Relaxed structures: R-3m AgScO2(11-20) on P42/nmc HfO2(101)

2 cells of AgScO2(11-20) on 3 of HfO2(101), with [2-201] along [1-1-1]; the film is strained by +1.2% and −3.5% in the plane and +0.9% along its normal. The learned potential PET-MAD placed the film on the substrate, for up to three pairs of terminations. DFT then relaxed up to 6 Å on each side of the interface, with the rest of the substrate held and the rest of the film rigid, and the same atoms of each slab alone.

The interface (24 Ag, 42 Hf, 132 O and 24 Sc atoms), relaxed in r2SCAN+rVV10:
222
Lattice="3.5642 6.265 0 -7.1284 6.265 0 0 0 51.84" pbc="T T F"
O -5.362 5.683 6.504
O -1.798 5.683 6.504
O 1.766 5.683 6.504
O 0 2.238 6.707
O -3.564 8.503 6.707
O 0 8.503 6.707
Hf -5.352 7.567 7.338
Hf -1.788 7.567 7.338
Hf 1.776 7.567 7.338
Hf -3.552 4.524 7.435
Hf 0.012 4.524 7.435
Hf -3.552 10.789 7.435
O -1.779 3.644 8.019
O 1.786 3.644 8.019
O -1.779 9.909 8.019
O -0.006 0.114 8.264
O -3.57 6.379 8.264
O -0.006 6.379 8.264
O -5.35 7.774 9.406
O -1.786 7.774 9.406
O 1.778 7.774 9.406
O -3.562 4.261 9.668
O 0.002 4.261 9.668
O -3.562 10.527 9.668
Hf 0.001 0.277 10.308
Hf -1.783 3.38 10.264
Hf 1.781 3.38 10.264
Hf -3.563 6.542 10.308
Hf 0.001 6.542 10.308
Hf -1.783 9.645 10.264
O -5.346 5.679 10.892
O -1.782 5.679 10.892
O 1.782 5.679 10.892
O 0 2.149 11.159
O -3.564 8.414 11.159
O 0 8.414 11.159
O -1.782 3.565 12.348
O 1.782 3.565 12.348
O -1.782 9.83 12.348
O 0 0.022 12.633
O -3.564 6.287 12.633
O 0 6.287 12.633
Hf 0 2.3 13.223
Hf -5.346 5.433 13.223
Hf -1.782 5.433 13.223
Hf 1.782 5.433 13.223
Hf -3.564 8.565 13.223
Hf 0 8.565 13.223
O -5.346 7.712 13.814
O -1.782 7.712 13.814
O 1.782 7.712 13.814
O -3.564 4.168 14.098
O 0 4.168 14.098
O -3.564 10.433 14.098
O -5.346 5.593 15.28
O -1.782 5.593 15.28
O 1.782 5.593 15.28
O 0 2.05 15.564
O -3.564 8.315 15.564
O 0 8.315 15.564
Hf -3.564 4.328 16.154
Hf 0 4.328 16.154
Hf -5.346 7.461 16.154
Hf -1.782 7.461 16.154
Hf 1.782 7.461 16.154
Hf -3.564 10.593 16.154
O -1.782 3.474 16.745
O 1.782 3.474 16.745
O -1.782 9.739 16.745
O -3.564 6.196 17.029
O 0 6.196 17.029
O -3.564 12.461 17.029
O -5.346 7.621 18.211
O -1.782 7.621 18.211
O 1.782 7.621 18.211
O -3.564 4.077 18.495
O 0 4.077 18.495
O -3.564 10.342 18.495
Hf 0 0.091 19.086
Hf -1.782 3.223 19.086
Hf 1.782 3.223 19.086
Hf -3.564 6.356 19.086
Hf 0 6.356 19.086
Hf -1.782 9.488 19.086
O -5.346 5.502 19.677
O -1.782 5.502 19.677
O 1.782 5.502 19.677
O 0 1.959 19.961
O -3.564 8.224 19.961
O 0 8.224 19.961
O -1.69 9.647 21.109
O -1.821 3.366 21.166
O 1.708 3.386 21.211
O -3.588 12.392 21.416
O -0.018 6.048 21.476
O -3.475 6.147 21.503
Hf 1.806 5.272 21.914
Hf 0.012 2.091 21.999
Hf 0.002 8.508 21.966
Hf -3.531 8.317 22.086
Hf -1.781 5.198 22.184
Hf -5.27 5.3 22.188
O -5.387 7.46 22.449
O 1.77 7.486 22.737
O -1.625 7.626 22.811
O -3.327 10.277 22.824
O -3.724 3.971 22.977
O -0.311 3.829 23.129
O 1.798 5.104 23.913
O -2.256 5.538 24.093
O -3.69 8.146 24.208
O -5.253 5.564 24.384
O -0.011 1.841 24.831
Hf 1.777 7.01 24.776
Hf -3.549 10.288 24.826
Hf -1.688 7.41 24.939
O 0.369 8.505 24.856
Hf 0.121 4.042 25.126
Hf -3.521 4.245 25.245
O -0.033 6.105 25.305
Hf -5.206 7.304 25.547
O -1.87 9.451 25.538
O -5.195 9.431 25.739
O 3.129 5.772 25.859
O -1.611 4.064 26.179
O -3.159 6.714 26.192
O -3.972 4.616 27.428
O -5.734 6.866 27.506
Sc -2.109 5.603 27.691
O 1.324 4.736 27.849
Sc 3.06 5.685 27.851
O -0.598 6.862 27.898
Ag -0.445 8.878 27.968
Ag 1.317 2.658 28.219
Sc -4.831 5.682 29.129
O -3.078 10.905 29.249
Sc 0.426 5.809 29.292
O -3.101 6.697 29.259
O 2.293 6.807 29.33
Ag -3.069 8.792 29.324
Ag -1.332 2.602 29.429
O -1.323 4.655 29.358
O -4.026 4.671 30.838
O -5.73 6.743 30.826
O 1.362 4.67 30.929
Sc -2.223 5.725 30.902
Sc 3.159 5.696 30.928
Ag 1.373 2.572 31.017
O -0.437 6.786 30.981
Ag -0.442 8.861 30.955
Ag -1.317 2.574 32.534
O -1.344 4.654 32.512
Sc -4.873 5.714 32.476
Sc 0.466 5.698 32.507
O -3.093 6.761 32.514
O 2.285 6.756 32.506
Ag -3.089 8.84 32.526
O -3.099 10.922 32.507
Ag 1.36 2.575 34.112
O -4.001 4.655 34.111
O 1.345 4.655 34.111
Sc -2.202 5.707 34.111
Sc 3.144 5.707 34.111
O -5.75 6.76 34.11
O -0.404 6.76 34.11
Ag -0.423 8.84 34.112
Ag -1.313 2.575 35.726
O -1.328 4.655 35.725
Sc -4.875 5.707 35.724
Sc 0.471 5.707 35.724
O -3.077 6.76 35.724
O 2.27 6.76 35.724
Ag -3.096 8.84 35.726
O -3.11 10.92 35.725
Ag 1.36 2.575 37.34
O -4.001 4.655 37.338
O 1.345 4.655 37.338
Sc -2.202 5.707 37.338
Sc 3.144 5.707 37.338
O -5.75 6.76 37.338
O -0.404 6.76 37.338
Ag -0.423 8.84 37.34
Ag -1.313 2.575 38.953
O -1.328 4.655 38.952
Sc -4.875 5.707 38.952
Sc 0.471 5.707 38.952
O -3.077 6.76 38.952
O 2.27 6.76 38.952
Ag -3.096 8.84 38.953
O -3.11 10.92 38.952
Ag 1.36 2.575 40.567
O -4.001 4.655 40.566
O 1.345 4.655 40.566
Sc -2.202 5.707 40.566
Sc 3.144 5.707 40.566
O -5.75 6.76 40.565
O -0.404 6.76 40.565
Ag -0.423 8.84 40.567
Ag -1.313 2.577 42.132
Sc -4.876 5.708 42.133
Sc 0.471 5.708 42.133
Ag -3.095 8.842 42.132
O -1.327 4.671 42.164
O -3.077 6.748 42.161
O 2.269 6.748 42.161
O -3.109 10.936 42.164
Ag 1.359 2.579 43.677
Ag -0.423 8.844 43.677
O -4.001 4.664 43.779
O 1.345 4.664 43.779
O -5.75 6.761 43.775
O -0.404 6.761 43.775
Sc -2.203 5.711 43.874
Sc 3.143 5.711 43.874
Ag -1.307 2.581 45.193
Sc -4.876 5.715 45.227
Sc 0.47 5.715 45.227
Ag -3.089 8.846 45.193
O -1.196 4.638 45.326
O -3.206 6.789 45.327
O 2.141 6.789 45.327
O -2.978 10.903 45.326

The strained slab of R-3m AgScO2(11-20) alone (24 Ag, 48 O and 24 Sc atoms), relaxed in r2SCAN+rVV10:
96
Lattice="3.5642 6.265 0 -7.1284 6.265 0 0 0 30.72" pbc="T T F"
O -3.844 4.641 6.571
O 1.502 4.641 6.571
O -5.869 6.799 6.573
O -0.523 6.799 6.573
Ag 1.381 2.587 6.696
Sc -2.184 5.721 6.672
Sc 3.162 5.721 6.672
Ag -0.401 8.852 6.696
Sc -4.857 5.718 8.016
Sc 0.489 5.718 8.016
O -1.309 4.667 8.118
O -3.059 6.77 8.121
O 2.287 6.77 8.121
O -3.091 10.932 8.118
Ag -1.294 2.586 8.219
Ag -3.076 8.851 8.219
O -3.981 4.671 9.721
O 1.365 4.671 9.721
O -5.733 6.76 9.724
O -0.387 6.76 9.724
Ag 1.38 2.583 9.751
Sc -2.184 5.716 9.761
Sc 3.162 5.716 9.761
Ag -0.402 8.848 9.751
O -1.312 4.661 11.335
Sc -4.857 5.713 11.315
Sc 0.489 5.713 11.315
O -3.057 6.766 11.338
O 2.289 6.766 11.338
O -3.094 10.926 11.335
Ag -1.294 2.581 11.354
Ag -3.076 8.846 11.354
Ag 1.378 2.58 12.941
O -3.983 4.66 12.94
O 1.363 4.66 12.94
Sc -2.184 5.712 12.939
Sc 3.162 5.712 12.939
O -5.732 6.765 12.939
O -0.386 6.764 12.939
Ag -0.405 8.845 12.941
Ag -1.296 2.58 14.555
O -1.31 4.66 14.553
Sc -4.857 5.712 14.553
Sc 0.489 5.712 14.553
O -3.059 6.765 14.553
O 2.288 6.765 14.553
Ag -3.078 8.845 14.555
O -3.092 10.925 14.553
Ag 1.378 2.58 16.168
O -3.983 4.66 16.167
O 1.363 4.66 16.167
Sc -2.184 5.712 16.167
Sc 3.162 5.712 16.167
O -5.732 6.765 16.166
O -0.386 6.764 16.166
Ag -0.405 8.845 16.168
Ag -1.296 2.58 17.782
O -1.31 4.66 17.781
Sc -4.857 5.712 17.781
Sc 0.489 5.712 17.781
O -3.059 6.765 17.78
O 2.288 6.765 17.78
Ag -3.078 8.845 17.782
O -3.092 10.925 17.781
Ag 1.378 2.58 19.396
O -3.983 4.66 19.395
O 1.363 4.66 19.395
Sc -2.184 5.712 19.394
Sc 3.162 5.712 19.394
O -5.732 6.765 19.394
O -0.386 6.764 19.394
Ag -0.405 8.845 19.396
Ag -1.295 2.581 20.961
O -1.309 4.676 20.993
Sc -4.858 5.713 20.961
Sc 0.489 5.713 20.961
O -3.059 6.752 20.99
O 2.287 6.752 20.99
Ag -3.077 8.846 20.961
O -3.091 10.941 20.993
Ag 1.377 2.584 22.506
Ag -0.405 8.849 22.506
O -3.983 4.669 22.608
O 1.363 4.669 22.608
O -5.732 6.765 22.604
O -0.386 6.765 22.604
Sc -2.185 5.716 22.703
Sc 3.161 5.715 22.703
Ag -1.289 2.586 24.022
Ag -3.071 8.851 24.022
Sc -4.858 5.72 24.056
Sc 0.488 5.72 24.056
O -1.178 4.642 24.154
O -3.188 6.794 24.155
O 2.159 6.794 24.155
O -2.96 10.907 24.154
